Relaxed structures: amorphous Hf60Si21Ti10Ba9 oxide

A learned potential made each cell by melting and quenching, and DFT then relaxed it at 0 K.

A cell of the glass, with its volume free (Ba3Hf21O67Si7Ti4), relaxed in r2SCAN+rVV10:
102
Lattice="11.0647 0 0 0 11.0647 0 0 0 11.0647" pbc="T T T"
O 6.717 9.03 0.137
O 10.112 9.626 0.145
O 7.536 2.703 0.178
Hf 7.129 6.913 0.35
Si 6.616 1.343 0.462
Si 10.221 8.046 0.648
O 0.898 4.628 0.732
O 7.995 5.157 0.738
Hf 0.328 2.609 1.003
O 5.301 1.747 1.317
O 3.082 6.683 1.346
O 7.479 0.33 1.374
Si 8.085 3.713 1.384
O 8.766 7.799 1.359
O 2.343 2.527 1.511
O 4.739 10.029 1.615
Hf 2.848 4.64 1.662
O 0.318 8.163 1.741
O 2.195 10.2 1.734
Hf 3.568 0.86 1.831
O 9.579 3.291 1.808
Ti 3.328 8.719 1.761
Hf 0.108 10.409 1.989
O 6.261 7.373 2.132
Hf 7.468 9.506 2.055
O 0 1.255 2.482
O 4.632 4.429 2.539
O 7.175 3.495 2.742
O 9.316 9.963 2.728
Si 5.746 3.854 3.504
O 1.885 4.901 3.456
O 3.779 8.177 3.461
O 2.98 0.868 3.812
O 6.588 9.261 3.933
O 0.816 9.962 3.892
Hf 5.544 7.456 3.964
Ba 10.332 7.711 4.137
Ba 9.235 2.152 4.175
O 5.284 2.574 4.374
O 6.131 5.185 4.46
O 7.565 7.117 4.87
Ti 1.732 11.042 4.93
Si 1.703 4.868 5.017
O 8.706 4.622 5.262
Ti 4.168 1.505 5.489
O 0.558 3.734 5.451
Si 7.415 5.598 5.496
O 9.03 9.563 5.511
O 0.297 1.055 5.591
O 0.851 6.153 5.678
Ti 7.322 8.993 5.799
O 3.442 10.715 5.84
O 2.987 4.969 6.021
O 2.712 2.239 6.114
O 5.352 7.947 6.065
O 9.495 6.758 6.54
O 0.845 9.781 6.493
O 8.45 0.941 6.582
Hf 10.291 4.975 6.616
Hf 10.074 10.849 6.622
O 6.341 10.337 6.712
O 5.252 1.565 6.958
O 6.815 5.512 6.991
Hf 4.468 9.515 7.089
Hf 0.987 2.509 7.203
O 9.969 3.021 7.338
O 7.626 8.173 7.403
O 2.739 8.311 7.409
Hf 2.255 6.243 7.469
Si 1.262 8.924 7.806
Hf 6.967 0.964 7.901
O 0.432 7.542 7.933
O 0.962 4.582 7.962
O 0.229 0.826 8.181
O 4.131 6.17 8.249
O 7.088 2.91 8.349
Hf 6.15 6.95 8.261
Hf 9.372 7.54 8.328
O 9.694 9.631 8.287
Ba 4.581 3.555 8.626
O 3.832 10.688 8.635
O 2.29 2.301 8.75
O 9.615 5.231 8.667
O 5.366 8.739 8.801
Hf 8.923 3.197 9.013
O 1.197 9.773 9.191
O 8.779 1.113 9.286
Hf 2.24 0.488 9.487
O 1.894 6.283 9.538
O 7.843 7.034 9.513
Hf 10.27 10.96 9.713
O 6.211 0.672 10.047
Hf 0.259 5.223 9.981
O 10.546 3.24 10.24
O 5.648 6.264 10.223
Hf 3.656 6.521 10.444
O 10.4 7.043 10.446
Hf 5.001 9.953 10.447
O 3.528 0.448 10.929
O 3.604 4.574 10.862
O 3.616 8.563 10.884
O 0.581 0.781 10.984

A cell of the glass, with its volume free (Ba3Hf21O67Si8Ti3), relaxed in r2SCAN+rVV10:
102
Lattice="11.1967 0 0 0 11.1967 0 0 0 11.1967" pbc="T T T"
O 10.912 9.227 0.242
Hf 10.623 5.4 0.33
O 6.86 2.189 0.351
Ti 1.245 10.374 0.426
O 5.685 10.81 0.645
O 1.421 4.849 0.755
O 8.579 5.081 0.807
O 6.137 7.144 0.804
O 3.26 6.883 0.899
O 8.982 0.134 0.976
O 8.581 7.854 0.961
Si 3.721 8.433 0.953
O 5.982 4.61 1.27
O 2.49 9.463 1.445
Hf 6.69 9.042 1.475
O 4.518 2.314 1.63
Ba 1.653 2.525 1.695
Ti 10.106 8.349 1.669
O 0.306 0.115 1.773
O 0.005 6.937 1.757
Hf 6.065 0.917 2.115
O 10.669 4.217 2.154
Hf 7.391 6.04 2.214
O 4.732 8.808 2.177
Si 9.941 0.027 2.287
Hf 1.982 6.15 2.484
O 3.271 4.734 2.873
O 7.101 10.512 2.897
O 9.731 9.712 2.954
Hf 5.027 3.835 3.064
O 7.286 7.946 3.101
O 4.372 0.175 3.158
O 9.653 1.176 3.366
O 9.092 5.974 3.367
Si 10.4 5 3.545
O 2.659 7.714 3.546
Hf 3.32 9.647 3.625
O 6.375 5.146 3.744
O 6.111 2.1 3.781
O 0.617 5.732 3.97
O 1.111 2.589 4.233
Hf 7.801 9.296 4.531
O 1.607 10.157 4.602
O 3.877 2.92 4.655
O 9.96 4.081 4.827
Hf 10.28 2.098 4.986
Hf 4.883 0.96 5.106
Si 2.368 2.687 5.219
O 9.339 8.13 5.294
O 4.172 10.067 5.37
O 6.549 10.786 5.509
O 6.603 8.073 5.57
O 2.725 1.112 5.714
Ba 7.866 5.598 5.844
Ba 1.27 7.498 5.794
Si 1.508 11.127 5.913
O 0.127 0.733 5.966
O 8.7 1.911 6.143
O 1.967 3.66 6.463
Hf 5.374 9.04 6.704
O 8.563 10.07 6.684
O 5.695 1.556 6.811
Si 9.305 8.618 6.865
Hf 7.475 0.705 6.997
O 3.947 7.743 6.961
O 1.817 10.433 7.32
O 10.802 8.554 7.43
O 8.444 7.48 7.684
O 10.944 3.127 7.868
Si 1.381 3.295 7.939
O 1.6 7.377 8.295
O 4.158 10.095 8.344
O 2.059 1.93 8.401
O 6.222 8.716 8.588
O 8.381 3.076 8.826
Hf 3.286 8.143 8.784
Hf 2.594 0.156 8.989
O 7.243 0.249 9.028
O 1.674 4.477 8.982
Si 9.943 2.724 9.1
Hf 0.06 8.145 9.411
O 9.457 9.318 9.377
O 10.056 1.144 9.473
O 3.851 6.387 9.585
Hf 7.986 7.713 9.632
O 4.404 0.91 9.808
O 5.88 3.893 9.801
O 1.716 9.54 9.839
Hf 5.628 10.352 9.825
O 7.124 5.906 9.902
O 9.799 6.759 10.022
Hf 8.828 10.946 10.214
O 10.177 3.677 10.431
Ti 2.314 5.44 10.362
Hf 7.74 3.863 10.6
O 0.945 6.676 10.566
O 4.252 8.881 10.678
O 7.324 9.428 10.723
Hf 5.291 5.686 10.839
O 1.904 0.663 10.893
Hf 4.89 2.546 10.854
O 3.684 4.192 10.978

A cell of the glass, with its volume free (Ba3Hf21O67Si7Ti4), relaxed in r2SCAN+rVV10:
102
Lattice="11.1142 0 0 0 11.1142 0 0 0 11.1142" pbc="T T T"
O 4.257 8.425 0.071
O 7.901 2.244 0.299
O 3.87 5.964 0.735
Hf 10.872 9.385 0.849
Si 2.356 0.499 1.026
O 0.343 3.714 1.02
Hf 8.236 6.989 1.074
O 5.397 1.855 1.171
Hf 4.251 3.599 1.237
O 8.324 4.752 1.24
Hf 5.337 9.575 1.339
O 0.933 10.933 1.351
O 1.258 8.07 1.503
O 7.167 8.709 1.511
O 9.217 10.985 1.45
O 2.603 1.975 1.74
O 3.461 10.544 1.759
O 10.102 6.583 1.859
Ti 10.297 4.808 2.13
O 5.611 4.646 2.385
O 6.455 11.019 2.481
Si 6.009 1.452 2.664
O 3.158 4.4 2.741
O 4.665 8.276 2.749
O 10.016 8.874 2.719
Hf 4.107 6.221 2.811
Hf 8.306 9.917 2.932
Hf 1.513 3.199 3.038
O 7.47 6.522 3.004
Hf 7.5 4.378 3.103
O 0.708 5.13 3.112
O 7.166 2.401 3.203
Hf 0.515 7.346 3.422
O 9.426 4.217 3.548
O 4.741 1.68 3.628
O 2.543 7.168 3.574
Hf 3.08 9.36 3.708
O 2.554 0.206 4.21
O 0.296 2.348 4.234
O 1.189 9.087 4.241
O 7.145 8.962 4.315
Si 3.503 1.401 4.66
O 4.906 6.175 4.691
O 8.804 10.802 4.685
O 2.777 2.836 4.815
Hf 6.62 7.076 4.76
O 4.489 9.734 5.136
O 7.35 5.085 5.234
O 0.11 6.547 5.239
Ba 0.212 11.081 5.454
O 9.497 8.436 5.786
Ti 8.076 9.62 5.896
Ba 4.99 3.852 6.017
O 4.304 1.091 6.06
Si 5.022 10.733 6.323
O 8.143 2.899 6.405
O 6.645 11.068 6.428
Ba 0.552 3.665 6.482
Si 8.15 4.508 6.585
O 6.963 7.774 6.606
Ti 10.332 7.093 6.685
O 9.552 5.266 6.807
O 8.829 10.359 7.496
Hf 8.146 1.272 7.632
O 1.836 1.486 7.701
O 0.69 7.6 7.671
O 4.589 10.122 7.73
O 10.097 1.516 7.873
O 7.192 4.945 7.868
O 3.651 4.095 8.122
O 0.792 10.173 8.125
O 9.083 7.617 8.335
Hf 7.148 6.916 8.459
Si 1.237 8.732 8.684
O 5.11 6.899 8.922
O 4.863 1.619 8.954
Hf 3.053 2.358 9.039
O 7.39 2.535 8.98
Hf 0.464 0.847 9.059
O 2.812 8.601 9.11
O 6.894 8.795 9.291
Hf 4.853 9.03 9.311
Hf 8.832 9.359 9.309
O 0.991 3.114 9.385
Hf 4.075 5.255 9.726
O 7.863 0.204 9.75
O 2.28 6.044 9.812
O 9.785 4.267 10.092
O 0.69 8.497 10.232
O 10.274 10.603 10.189
Hf 6.167 1.384 10.343
Hf 7.757 4.132 10.357
O 7.559 6.212 10.402
O 2.335 0.774 10.487
Si 11.05 3.405 10.57
O 10.595 1.823 10.732
O 3.225 3.556 10.676
O 5.716 4.039 10.682
O 5.448 10.602 10.66
Hf 2.438 7.539 11.027
Ti 9.078 0.868 11.103
O 9.232 8.402 11.103

A cell of the glass, with its volume free (Ba3Hf21O65Si7Ti3), relaxed in r2SCAN+rVV10:
99
Lattice="10.9355 0 0 0 10.9355 0 0 0 10.9355" pbc="T T T"
O 8.38 1.365 0.093
Hf 5.417 7.15 0.198
Ti 10.174 1.542 0.329
O 2.316 1.8 0.387
O 8.845 9.196 0.402
Hf 0.014 9.446 0.423
Si 2.901 0.293 0.66
O 5.64 2.677 0.727
O 6.257 8.954 0.76
O 1.395 4.181 0.856
O 6.427 0.366 0.953
Si 4.575 3.816 1.07
Hf 10.157 4.615 1.147
O 5.521 5.153 1.119
O 8.245 3.868 1.252
O 3.802 7.098 1.316
O 1.8 10.159 1.299
O 10.295 0.021 1.61
Hf 7.23 2.12 1.852
O 10.703 2.454 1.902
O 8.78 6.369 1.898
O 10.924 8.05 1.876
O 3.842 0.302 2.015
Hf 8 8.27 2.023
Ti 5.626 10.345 2.248
O 3.629 3.479 2.351
Hf 7.181 5.293 2.39
O 6.273 7.165 2.445
Hf 1.608 3.291 2.802
O 0.062 4.888 2.952
O 8.45 1.197 3.135
Hf 4.096 7.3 3.264
O 7.088 9.763 3.268
Hf 10.468 0.855 3.442
O 5.834 1.053 3.417
O 1.811 1.294 3.382
O 6.846 3.587 3.357
O 4.39 9.265 3.396
Hf 2.472 10.145 3.367
O 2.108 7.983 3.648
Ti 0.232 8.09 3.613
O 9.05 8.225 3.829
O 0.432 9.889 3.853
O 10.662 2.671 4.353
O 7.729 5.875 4.386
O 1.956 4.238 4.535
Hf 4.241 1.736 4.696
Hf 7.369 0.373 4.765
O 4.562 6.298 4.832
Si 8.772 7.023 4.919
Hf 0 4.651 4.987
O 10.421 6.686 5.055
O 9.358 0.354 5.222
O 4.984 3.368 5.154
O 2.845 10.684 5.27
Hf 6.945 4.065 5.461
O 9.048 4.189 5.754
O 5.471 0.707 5.947
O 7.599 2.153 5.866
Hf 9.69 2.227 6.116
O 8.15 7.529 6.291
O 0.567 0.923 6.362
O 3.058 1.949 6.385
Si 2.159 0.61 6.49
O 7.16 10.072 6.53
O 0.369 3.575 6.685
Ba 3.169 4.496 6.825
Ba 5.53 7.25 6.994
O 6.188 4.706 7.146
O 10.562 9.259 7.268
Si 5.871 10.807 7.324
O 2.431 7.921 7.509
O 4.667 9.781 7.608
Hf 8.517 8.955 7.704
O 2.061 10.79 7.949
O 0.666 5.73 7.994
O 9.851 1.996 8.126
Hf 0.598 7.662 8.139
Hf 10.853 0.163 8.219
Hf 10.75 4.005 8.575
O 6.372 0.611 8.684
O 8.852 4.861 8.714
O 9.393 7.464 8.794
Hf 3.242 9.184 8.887
O 9.01 10.516 8.925
O 7 8.872 8.976
Ba 6.932 3.2 9.213
O 1.678 3.345 9.157
O 4.41 7.65 9.517
Si 8.811 6.193 9.666
O 1.147 8.711 9.768
O 0.249 0.345 10.204
O 7.336 6.386 10.35
Hf 7.38 10.366 10.261
O 3.613 10.539 10.355
O 10.294 3.223 10.475
O 3.706 3.98 10.621
O 10.134 5.948 10.614
Si 2.212 3.322 10.657

A cell of the glass, with its volume free (Ba4Hf20O64Si7Ti3), relaxed in r2SCAN+rVV10:
98
Lattice="10.9173 0 0 0 10.9173 0 0 0 10.9173" pbc="T T T"
O 2.405 5.477 0.2
O 4.353 8.961 0.237
O 5.649 2.156 0.319
O 8.066 2.969 0.267
O 8.295 8.691 0.313
O 9.309 0.326 0.36
Ti 6.268 8.47 0.437
O 10.799 4.282 0.567
Hf 10.016 2.262 0.716
O 2.954 2.423 0.654
O 1.857 8.096 0.718
Si 6.869 2.6 1.306
O 6.295 6.869 1.349
Ti 1.588 4.378 1.562
O 0.744 2.502 2.009
Ba 9.398 6.393 2.012
Hf 3.065 9.098 1.968
Hf 8.413 10.122 1.965
O 1.666 10.692 2.04
O 7.324 1.244 2.134
O 6.572 9.23 2.154
O 6.472 3.812 2.308
O 4.235 10.817 2.323
Hf 2.866 1.416 2.407
O 1.096 5.721 2.599
O 9.213 2.861 2.697
O 9.79 8.881 2.703
O 9.882 0.588 2.779
O 2.793 3.68 2.796
O 3.826 7.431 2.776
Hf 5.829 7.537 3.265
Hf 0.321 10.028 3.442
O 1.665 8.561 3.499
Si 8.428 1.505 3.579
O 4.354 1.978 3.787
Ti 10.879 2.454 3.789
O 7.822 10.794 3.939
Hf 5.601 0.297 4.03
O 5.38 5.735 4.077
O 1.604 1.439 4.198
Hf 2.145 6.72 4.175
O 7.623 7.357 4.318
Hf 6.575 4.066 4.376
O 5.413 9.141 4.361
O 7.088 2.134 4.452
O 8.549 4.946 4.534
Hf 3.041 3.272 4.761
O 9.565 1.792 4.864
O 0.667 3.715 4.881
O 3.454 10.614 4.941
O 0.515 6.448 5.238
O 2.975 5.18 5.28
Si 8 6.274 5.449
O 0.328 10.195 5.445
O 3.47 7.596 5.634
O 4.96 3.724 5.712
O 5.79 0.111 6.028
Hf 1.95 0.36 6.085
Hf 10.319 4.823 6.087
O 6.755 5.465 6.136
Hf 4.717 6.003 6.126
Hf 4.496 9.415 6.184
Ba 8.5 0.071 6.436
O 2.978 2.165 6.45
O 9.164 6.551 6.508
O 5.708 7.748 6.949
O 8.965 3.498 7.072
O 2.798 9.771 7.338
Ba 0.517 7.909 7.402
Hf 4.239 3.276 7.638
O 1.048 0.989 7.753
O 0.372 5.074 7.759
O 4.351 5.196 7.925
O 7.765 9.021 8.202
Si 6.283 8.401 8.318
O 5.192 9.702 8.433
O 5.892 2.76 8.612
O 10.091 10.474 8.694
Hf 8.102 3.115 8.764
O 7.646 0.976 8.901
Si 0.594 0.234 9.072
O 2.873 3.08 9.101
O 2.674 7.405 9.262
O 8.478 5.004 9.406
Hf 3.29 9.324 9.383
Hf 10.409 4.829 9.523
O 9.949 2.776 9.563
O 6.104 7.509 9.641
O 1.423 9.863 9.583
O 3.618 0.631 9.696
Hf 5.714 0.91 9.692
Hf 8.463 10.159 9.797
Si 2.579 1.88 10.117
O 0.228 6.669 10.096
O 1.002 1.332 10.287
Si 1.774 6.91 10.56
Ba 5.013 5.162 10.658
O 6.589 10.398 10.702

A cell of the glass, with its volume free (Ba3Hf20O65Si7Ti4), relaxed in r2SCAN+rVV10:
99
Lattice="10.9372 0 0 0 10.9372 0 0 0 10.9372" pbc="T T T"
Si 8.751 3.279 0.231
Hf 0.908 1.414 0.321
O 10.209 2.624 0.271
O 5.467 3.726 0.264
O 2.063 3.142 0.385
O 6.847 6.273 0.421
Hf 6.711 10.66 0.456
O 1.013 5.482 0.576
O 3.386 8.546 0.601
O 9.231 7.315 0.712
Ti 5.136 5.503 0.832
O 0.644 8.45 0.814
O 6.086 8.834 0.896
O 10.522 10.897 0.917
Si 1.967 4.421 1.373
O 8.099 3.405 1.725
O 8.446 9.582 1.695
O 3.531 4.834 1.825
Hf 0.043 6.806 1.964
Hf 7.409 7.663 2.037
O 6.736 0.805 2.14
Ba 4.19 2.064 2.099
O 1.634 1.24 2.214
O 5.061 6.913 2.152
O 10.053 5.092 2.469
O 3.219 10.191 2.49
Hf 3.53 8.18 2.63
Si 8.592 4.616 2.735
O 1.504 4.141 2.914
Hf 9.891 10.585 2.909
O 7.453 5.73 2.971
O 1.968 6.926 2.956
Si 2.064 0.062 3.252
O 9.607 7.653 3.253
O 9.435 1.47 3.544
Hf 7.374 1.911 3.587
O 5.906 3.293 3.588
O 0.758 10.134 3.621
O 6.922 8.242 3.898
Hf 2.879 5.131 4.038
O 8.449 3.815 4.17
O 4.143 8.631 4.422
O 2.865 0.807 4.507
O 9.062 9.898 4.591
Hf 6.521 4.817 4.812
O 4.741 5.748 4.862
O 0.714 2.124 5.006
Ti 10.081 3.002 5.024
O 3.168 3.356 5.031
Hf 8.701 7.931 5.031
O 7.057 0.77 5.095
Si 2.263 2.063 5.404
Hf 5.481 7.788 5.532
O 1.986 5.785 5.625
O 7.235 6.547 5.729
O 10.528 4.496 5.82
O 10.232 7.1 6.087
Hf 8.773 0.201 6.209
O 9.018 2.254 6.251
O 6.55 3.613 6.335
Ba 4.983 0.586 6.683
Ti 0.609 5.713 6.743
O 6.15 9.236 6.709
O 8.756 9.069 6.92
O 2.442 1.68 6.971
O 4.02 7.469 7.005
O 10.66 0.047 7.052
O 2.644 9.93 7.312
O 1.367 7.575 7.447
Si 2.794 8.34 7.59
O 7.548 0.552 7.764
Ba 4.129 4.787 7.792
Hf 7.69 2.996 7.887
Hf 10.349 8.092 7.886
Hf 1.294 0.405 8.105
O 1.389 4.695 8.108
Hf 7.264 9.419 8.424
O 9.572 3.351 8.467
O 7.328 4.844 8.621
O 10.184 6.179 8.636
O 5.658 2.632 8.657
O 6.504 7.529 9.002
O 3.075 8.316 9.223
O 0.82 2.003 9.257
O 8.846 8.238 9.279
O 0.317 9.363 9.309
Hf 0.047 4.083 9.484
O 5.616 9.929 9.536
Hf 8.128 6.264 9.688
O 8.214 10.442 10.141
Si 5.932 2.53 10.237
Hf 4.966 8.117 10.196
O 7.627 2.482 10.263
O 4.365 6.108 10.315
O 2.089 10.916 10.294
Ti 1.939 9.12 10.566
O 9.16 4.751 10.662
O 5.367 1.176 10.873
Hf 9.704 9.211 10.926
